Relaxed structures from a DFT study of the reaction In(CH3)3(g) → In(CH3)2* + CH3* (dissociative adsorption; In(CH3)2 goes to the As atom and CH3 to the Ga atom) at two bonded surface atoms (bare Ga and bare As) on clean GaAs(111)A-2×2

They can include metastable forms and reference structures, such as a clean host or a free molecule. Learned potentials proposed many of the starting structures, and made any amorphous part.

A slab (As48C3Ga45H18In), relaxed in r2SCAN+rVV10 with the first 33 atoms held:
115
Lattice="13.834 0 0 6.917 11.9806 0 0 0 30" pbc="T T F"
H 6.917 0 6
H 3.458 1.997 6
H 10.375 1.997 6
H 13.834 3.994 6
H 3.459 5.99 6
H 10.376 5.99 6
H 6.917 7.987 6
H 10.376 9.984 6
H 17.293 9.984 6
As 0 0 7.53
As 6.917 0 7.53
As 3.458 1.997 7.53
As 10.375 1.997 7.53
As 6.917 3.994 7.53
As 13.834 3.994 7.53
As 3.459 5.99 7.53
As 10.376 5.99 7.53
As 6.917 7.987 7.53
As 13.834 7.987 7.53
As 10.376 9.984 7.53
As 17.293 9.984 7.53
Ga 2.306 0 8.345
Ga 9.223 0 8.345
Ga 5.764 1.997 8.345
Ga 12.681 1.997 8.345
Ga 2.306 3.994 8.345
Ga 9.223 3.994 8.345
Ga 5.764 5.99 8.345
Ga 12.681 5.99 8.345
Ga 9.223 7.987 8.345
Ga 16.14 7.987 8.345
Ga 5.764 9.984 8.345
Ga 12.681 9.984 8.345
As 2.358 0.002 10.794
As 9.222 0.001 10.766
As 5.732 1.952 10.792
As 12.655 2.045 10.795
As 9.279 3.996 10.795
As 16.139 3.996 10.767
As 12.654 5.943 10.797
As 5.739 6.037 10.795
As 9.224 7.988 10.766
As 16.194 7.986 10.795
As 5.739 9.935 10.792
As 12.655 10.031 10.794
Ga 1.144 1.983 11.565
Ga 8.056 2.016 11.554
Ga 4.63 3.996 11.566
Ga 8.062 5.975 11.566
Ga 14.976 6.007 11.569
Ga 11.549 7.988 11.566
Ga 8.062 10 11.563
Ga 14.978 9.966 11.563
Ga 18.467 11.978 11.555
Ga 4.61 0 11.718
Ga 11.529 3.993 11.729
Ga 4.611 7.986 11.722
As 1.163 2.015 14.019
As 8.059 1.985 14.004
As 4.597 3.997 14.019
As 8.081 6.006 14.019
As 14.992 5.976 14.023
As 11.516 7.987 14.018
As 8.08 9.969 14.015
As 14.995 9.998 14.016
As 18.439 11.969 14.006
As 4.605 0 14.134
As 4.611 7.985 14.139
As 11.528 3.995 14.151
Ga 0.01 0.001 14.793
Ga 6.917 4.001 14.8
Ga 13.836 7.989 14.801
Ga 3.449 2.02 14.928
Ga 10.35 1.961 14.862
Ga 13.861 3.992 14.943
Ga 10.365 6.017 14.938
Ga 17.279 5.97 14.93
Ga 6.942 7.988 14.926
Ga 10.365 9.962 14.927
Ga 17.282 10.003 14.924
Ga 13.85 11.979 14.917
As 0.014 0 17.282
As 6.915 4.003 17.293
As 13.84 7.999 17.3
Ga 2.495 0.008 17.445
As 7.222 0.014 17.394
Ga 5.682 1.848 17.443
As 10.248 1.783 17.351
As 3.32 2.257 17.415
As 14.139 4.007 17.429
As 17.15 5.754 17.418
Ga 5.68 6.154 17.448
As 10.24 6.269 17.417
As 7.219 7.993 17.413
Ga 16.321 8.003 17.449
As 10.242 9.742 17.416
Ga 5.687 9.834 17.444
Ga 12.606 10.151 17.446
As 17.16 10.25 17.409
Ga 12.623 2.146 17.485
Ga 9.394 4.026 17.495
Ga 12.599 5.845 17.456
H 12.527 0.39 20.146
H 8.402 3.941 20.13
H 15.763 11.148 20.128
H 12.798 2.149 20.166
H 10.107 4.456 20.218
In 10.04 1.641 20.316
H 7.622 0.345 20.639
C 12.193 1.334 20.58
C 9.377 3.722 20.571
C 8.657 0.028 20.769
H 9.27 3.879 21.649
H 12.411 1.303 21.651
H 15.719 11.707 21.81

A slab (As48C3Ga45H18In), relaxed in r2SCAN+rVV10 with the first 33 atoms held:
115
Lattice="13.834 0 0 6.917 11.9806 0 0 0 30" pbc="T T F"
H 6.917 0 6
H 3.458 1.997 6
H 10.375 1.997 6
H 13.834 3.994 6
H 3.459 5.99 6
H 10.376 5.99 6
H 6.917 7.987 6
H 10.376 9.984 6
H 17.293 9.984 6
As 0 0 7.53
As 6.917 0 7.53
As 3.458 1.997 7.53
As 10.375 1.997 7.53
As 6.917 3.994 7.53
As 13.834 3.994 7.53
As 3.459 5.99 7.53
As 10.376 5.99 7.53
As 6.917 7.987 7.53
As 13.834 7.987 7.53
As 10.376 9.984 7.53
As 17.293 9.984 7.53
Ga 2.306 0 8.345
Ga 9.223 0 8.345
Ga 5.764 1.997 8.345
Ga 12.681 1.997 8.345
Ga 2.306 3.994 8.345
Ga 9.223 3.994 8.345
Ga 5.764 5.99 8.345
Ga 12.681 5.99 8.345
Ga 9.223 7.987 8.345
Ga 16.14 7.987 8.345
Ga 5.764 9.984 8.345
Ga 12.681 9.984 8.345
As 2.36 0.002 10.796
As 9.222 0.002 10.766
As 5.733 1.95 10.793
As 12.655 2.046 10.794
As 9.277 3.995 10.795
As 16.138 3.996 10.767
As 12.653 5.945 10.795
As 5.738 6.035 10.794
As 9.222 7.989 10.767
As 16.194 7.989 10.793
As 5.74 9.934 10.791
As 12.652 10.03 10.794
Ga 1.144 1.981 11.567
Ga 8.056 2.015 11.557
Ga 4.628 3.994 11.565
Ga 8.062 5.976 11.565
Ga 14.977 6.01 11.564
Ga 11.546 7.987 11.568
Ga 8.061 10.003 11.568
Ga 14.975 9.969 11.563
Ga 18.469 11.978 11.552
Ga 4.612 0 11.724
Ga 11.528 3.995 11.724
Ga 4.612 7.985 11.718
As 8.064 1.987 14.01
As 14.994 2.014 14.021
As 4.593 3.994 14.017
As 8.078 6.007 14.019
As 14.993 5.981 14.015
As 11.512 7.986 14.022
As 8.077 9.976 14.022
As 14.993 9.999 14.015
As 18.442 11.964 14.002
As 4.613 0 14.142
As 11.533 4.001 14.145
As 4.614 7.982 14.133
Ga 0.004 0.006 14.809
Ga 10.366 1.963 14.849
Ga 6.913 4.001 14.798
Ga 13.834 7.99 14.798
Ga 6.943 0 14.931
Ga 3.446 2.018 14.928
Ga 13.864 3.999 14.936
Ga 10.36 6.014 14.941
Ga 17.278 5.971 14.926
Ga 6.942 7.99 14.928
Ga 10.364 9.963 14.929
Ga 17.281 9.995 14.915
As 13.828 0.007 17.305
As 10.231 1.769 17.336
As 6.902 4.007 17.29
As 13.832 8 17.297
As 7.211 0.015 17.422
Ga 5.671 1.851 17.448
As 3.309 2.255 17.415
As 14.138 4.013 17.41
Ga 12.597 5.844 17.448
As 17.14 5.752 17.413
Ga 5.668 6.159 17.444
As 10.234 6.256 17.426
As 7.208 7.995 17.415
Ga 16.314 8.002 17.441
As 10.231 9.74 17.417
Ga 19.507 9.836 17.443
Ga 12.594 10.15 17.446
As 17.146 10.249 17.39
Ga 2.479 0.006 17.451
Ga 12.605 2.167 17.519
Ga 9.378 4.014 17.478
H 13.357 1.738 20.032
H 8.031 3.001 20.18
H 9.301 4.248 20.182
In 10.479 1.694 20.275
H 12.749 3.391 20.274
H 16.019 11.289 20.282
C 12.579 2.34 20.508
H 17.741 10.948 20.532
C 9.001 3.278 20.594
C 16.924 11.62 20.793
H 12.731 2.215 21.586
H 8.877 3.423 21.671
H 16.757 11.563 21.871

A slab (As48C3Ga45H18In), relaxed in r2SCAN+rVV10 with the first 33 atoms held:
115
Lattice="13.834 0 0 6.917 11.9806 0 0 0 30" pbc="T T F"
H 6.917 0 6
H 3.458 1.997 6
H 10.375 1.997 6
H 13.834 3.994 6
H 3.459 5.99 6
H 10.376 5.99 6
H 6.917 7.987 6
H 10.376 9.984 6
H 17.293 9.984 6
As 0 0 7.53
As 6.917 0 7.53
As 3.458 1.997 7.53
As 10.375 1.997 7.53
As 6.917 3.994 7.53
As 13.834 3.994 7.53
As 3.459 5.99 7.53
As 10.376 5.99 7.53
As 6.917 7.987 7.53
As 13.834 7.987 7.53
As 10.376 9.984 7.53
As 17.293 9.984 7.53
Ga 2.306 0 8.345
Ga 9.223 0 8.345
Ga 5.764 1.997 8.345
Ga 12.681 1.997 8.345
Ga 2.306 3.994 8.345
Ga 9.223 3.994 8.345
Ga 5.764 5.99 8.345
Ga 12.681 5.99 8.345
Ga 9.223 7.987 8.345
Ga 16.14 7.987 8.345
Ga 5.764 9.984 8.345
Ga 12.681 9.984 8.345
As 2.358 0.001 10.794
As 9.222 0.001 10.766
As 5.733 1.951 10.792
As 12.656 2.045 10.795
As 2.306 3.995 10.768
As 9.278 3.996 10.795
As 12.654 5.943 10.796
As 5.738 6.037 10.794
As 9.223 7.988 10.767
As 16.194 7.986 10.793
As 5.738 9.935 10.793
As 12.654 10.031 10.792
Ga 1.145 1.982 11.567
Ga 8.056 2.016 11.555
Ga 4.631 3.995 11.568
Ga 8.06 5.975 11.566
Ga 14.977 6.007 11.567
Ga 11.548 7.988 11.564
Ga 8.06 10.001 11.567
Ga 14.978 9.965 11.559
Ga 18.467 11.979 11.557
Ga 4.609 0 11.719
Ga 11.529 3.993 11.726
Ga 4.612 7.985 11.721
As 1.166 2.013 14.021
As 8.057 1.984 14.006
As 4.599 3.995 14.023
As 8.078 6.009 14.019
As 14.994 5.977 14.02
As 11.515 7.989 14.015
As 8.077 9.971 14.02
As 14.994 9.994 14.008
As 18.438 11.967 14.009
As 4.606 -0.001 14.135
As 11.527 3.993 14.148
As 4.612 7.984 14.138
Ga 0.007 0.004 14.801
Ga 6.92 4.002 14.807
Ga 13.835 7.988 14.799
Ga 3.453 2.018 14.934
Ga 10.348 1.959 14.865
Ga 13.862 3.992 14.934
Ga 3.446 5.969 14.931
Ga 10.363 6.019 14.929
Ga 6.939 7.991 14.933
Ga 10.364 9.962 14.928
Ga 17.278 9.998 14.92
Ga 13.852 11.971 14.914
As 0.01 0.008 17.298
As 6.923 4.007 17.304
As 13.839 7.997 17.297
Ga 2.497 0.011 17.45
As 7.226 0.004 17.387
As 10.247 1.782 17.361
As 3.329 2.258 17.421
As 14.14 4.011 17.42
As 17.15 5.752 17.419
As 10.239 6.273 17.407
As 7.211 8.002 17.42
Ga 16.321 8.001 17.442
As 10.239 9.743 17.416
Ga 12.604 10.148 17.438
As 17.146 10.251 17.399
Ga 5.693 1.845 17.462
Ga 12.621 2.159 17.452
Ga 9.406 4.032 17.458
Ga 12.596 5.846 17.456
Ga 5.68 6.157 17.452
Ga 19.509 9.843 17.461
H 7.296 2.239 20.002
H 11.731 3.863 19.994
H 12.262 0.152 20.164
H 10.119 4.518 20.341
In 9.976 1.707 20.367
H 17.77 11.072 20.37
H 7.46 0.536 20.483
C 10.826 3.724 20.59
C 11.318 0.021 20.697
C 7.822 1.547 20.664
H 11.101 3.851 21.642
H 7.59 1.827 21.694
H 18.457 11.925 21.764
